Relaxed structures: Fm-3m ThP(100) on Immm Na2PtO2(001)

5 cells of ThP(100) on 6 of Na2PtO2(001), with [031] along [010]; the film is strained by +1.6% and −1.9% in the plane and +0.2% along its normal. The learned potential PET-MAD placed the film on the substrate, for up to three pairs of terminations. DFT then relaxed up to 6 Å on each side of the interface, with the rest of the substrate held and the rest of the film rigid, and the same atoms of each slab alone.

The interface (48 Na, 48 O, 20 P, 24 Pt and 20 Th atoms), relaxed in r2SCAN+rVV10:
160
Lattice="0 9.0776 0 -9.4078 0 0 0 0 43.2" pbc="T T F"
Na -6.273 0.01 7.443
Na -3.137 0.01 7.443
Na -0.001 0.01 7.443
Na -6.273 4.548 7.443
Na -3.137 4.548 7.443
Na -0.001 4.548 7.443
O -9.403 2.278 7.614
O -6.267 2.278 7.614
O -3.131 2.278 7.614
O -9.403 6.817 7.614
O -6.267 6.817 7.614
O -3.131 6.817 7.614
Pt -7.836 2.269 8.914
Pt -4.7 2.269 8.914
Pt -1.564 2.269 8.914
Pt -7.836 6.808 8.914
Pt -4.7 6.808 8.914
Pt -1.564 6.808 8.914
O -9.403 2.271 10.246
O -6.267 2.271 10.246
O -3.131 2.271 10.246
O -9.403 6.81 10.246
O -6.267 6.81 10.246
O -3.131 6.81 10.246
Na -6.275 0.001 10.631
Na -3.139 0.001 10.631
Na -0.003 0.001 10.631
Na -6.275 4.54 10.631
Na -3.139 4.54 10.631
Na -0.003 4.54 10.631
Na -7.834 2.269 11.979
Na -4.698 2.269 11.979
Na -1.562 2.269 11.979
Na -7.834 6.808 11.979
Na -4.698 6.808 11.979
Na -1.562 6.808 11.979
O -7.84 0 12.334
O -4.704 0 12.334
O -1.568 0 12.334
O -7.84 4.539 12.334
O -4.704 4.539 12.334
O -1.568 4.539 12.334
Pt -6.272 0 13.658
Pt -3.136 0 13.658
Pt 0 0 13.658
Pt -6.272 4.539 13.658
Pt -3.136 4.539 13.658
Pt 0 4.539 13.658
O -7.84 0 14.983
O -4.704 0 14.983
O -1.568 0 14.983
O -7.84 4.539 14.983
O -4.704 4.539 14.983
O -1.568 4.539 14.983
Na -7.84 2.269 15.304
Na -4.704 2.269 15.304
Na -1.568 2.269 15.304
Na -7.84 6.808 15.304
Na -4.704 6.808 15.304
Na -1.568 6.808 15.304
Na -6.272 0 16.688
Na -3.136 0 16.688
Na 0 0 16.688
Na -6.272 4.539 16.688
Na -3.136 4.539 16.688
Na 0 4.539 16.688
O -6.272 2.269 17.009
O -3.136 2.269 17.009
O 0 2.269 17.009
O -6.272 6.808 17.009
O -3.136 6.808 17.009
O 0 6.808 17.009
Pt -7.84 2.269 18.334
Pt -4.704 2.269 18.334
Pt -1.568 2.269 18.334
Pt -7.84 6.808 18.334
Pt -4.704 6.808 18.334
Pt -1.568 6.808 18.334
O -3.135 2.2 19.634
O -3.126 6.826 19.635
O -9.404 2.314 19.661
O -6.28 2.272 19.657
O -6.287 6.813 19.658
O -0.003 6.843 19.669
Na -2.976 4.511 19.809
Na -6.286 0.011 20.005
Na -0.029 0.049 20.014
Na -3.162 9.049 20.044
Na -6.189 4.534 20.068
Na -9.371 4.589 20.117
Na -1.617 2.28 21.294
Na -4.71 6.644 21.26
Na -4.725 2.259 21.365
Na -7.827 2.451 21.443
O -4.468 4.435 21.364
Na -1.645 6.805 21.376
Na -7.861 6.902 21.428
O -7.902 0.188 21.709
O -1.578 4.481 21.754
O -4.638 8.824 21.845
O -1.687 0.042 21.881
O -8.156 4.751 22.176
Pt -3.291 4.501 22.937
Pt -6.31 0.076 23.017
Pt -0.025 0.327 23.079
Pt -3.199 9.072 23.236
Pt -6.519 4.465 23.334
Pt -0.387 4.98 23.347
O -7.808 0.639 24.206
Na -1.824 2.544 24.233
Na -4.83 6.58 24.155
O -4.72 4.347 24.365
Na -5.053 2.106 24.463
Na -8.407 2.823 24.487
O -4.879 8.833 24.507
O -1.536 0.36 24.553
O -2.088 4.811 24.603
Na -1.572 7.128 24.569
Na -7.674 7.467 24.575
O -9.038 5.867 25.021
Th -3.304 4.499 26.528
Th -1.349 0.7 26.974
P -4.132 1.819 27.093
P -0.424 3.364 27.071
P -6.045 5.436 27.077
Th -8.896 6.113 27.121
Th -5.146 8.23 27.06
P -2.403 7.139 27.169
P -7.958 8.949 27.152
Th -6.975 2.651 27.381
P -1.383 0.777 29.948
P -3.252 4.439 29.878
Th -6.054 5.364 30.038
P -8.914 6.23 30.047
P -5.129 8.091 29.97
Th -4.185 1.74 30.051
P -7.021 2.627 30.112
Th -0.451 3.501 30.054
Th -2.34 7.139 30.079
Th -7.965 8.96 30.08
Th -1.384 0.797 32.945
Th -7.029 2.613 32.945
Th -3.265 4.428 32.945
Th -8.91 6.244 32.945
Th -5.147 8.059 32.945
P -4.208 1.705 32.956
P -0.445 3.521 32.956
P -6.089 5.336 32.956
P -2.326 7.152 32.956
P -7.971 8.967 32.956
Th -4.202 1.7 35.734
Th -0.439 3.516 35.734
Th -6.084 5.331 35.734
Th -2.321 7.147 35.734
Th -7.965 8.963 35.734
P -1.379 0.794 35.941
P -7.024 2.61 35.941
P -3.26 4.426 35.941
P -8.905 6.241 35.941
P -5.142 8.056 35.941

The strained slab of Fm-3m ThP(100) alone (20 P and 20 Th atoms), relaxed in r2SCAN+rVV10:
40
Lattice="0 9.0776 0 -9.4078 0 0 0 0 22.4" pbc="T T F"
P -3.936 1.382 6.733
P -0.173 3.197 6.733
P -5.818 5.013 6.733
P -2.055 6.828 6.733
P -7.699 8.644 6.733
Th -1.114 0.474 6.946
Th -6.758 2.29 6.947
Th -2.996 4.105 6.947
Th -8.64 5.921 6.946
Th -4.877 7.736 6.947
P -1.116 0.476 9.743
P -6.761 2.292 9.744
P -2.998 4.107 9.744
P -8.642 5.923 9.743
P -4.879 7.738 9.744
Th -3.939 1.384 9.752
Th -0.175 3.199 9.752
Th -5.82 5.015 9.752
Th -2.057 6.83 9.752
Th -7.701 8.646 9.752
Th -1.116 0.477 12.649
Th -6.761 2.292 12.649
Th -2.998 4.108 12.649
Th -8.642 5.923 12.649
Th -4.879 7.739 12.649
P -3.94 1.385 12.66
P -0.177 3.2 12.66
P -5.822 5.016 12.66
P -2.058 6.831 12.66
P -7.703 8.647 12.66
Th -3.935 1.38 15.438
Th -0.171 3.195 15.438
Th -5.816 5.011 15.438
Th -2.053 6.826 15.438
Th -7.698 8.642 15.438
P -1.111 0.474 15.646
P -6.756 2.289 15.646
P -2.993 4.105 15.646
P -8.638 5.92 15.646
P -4.875 7.736 15.646
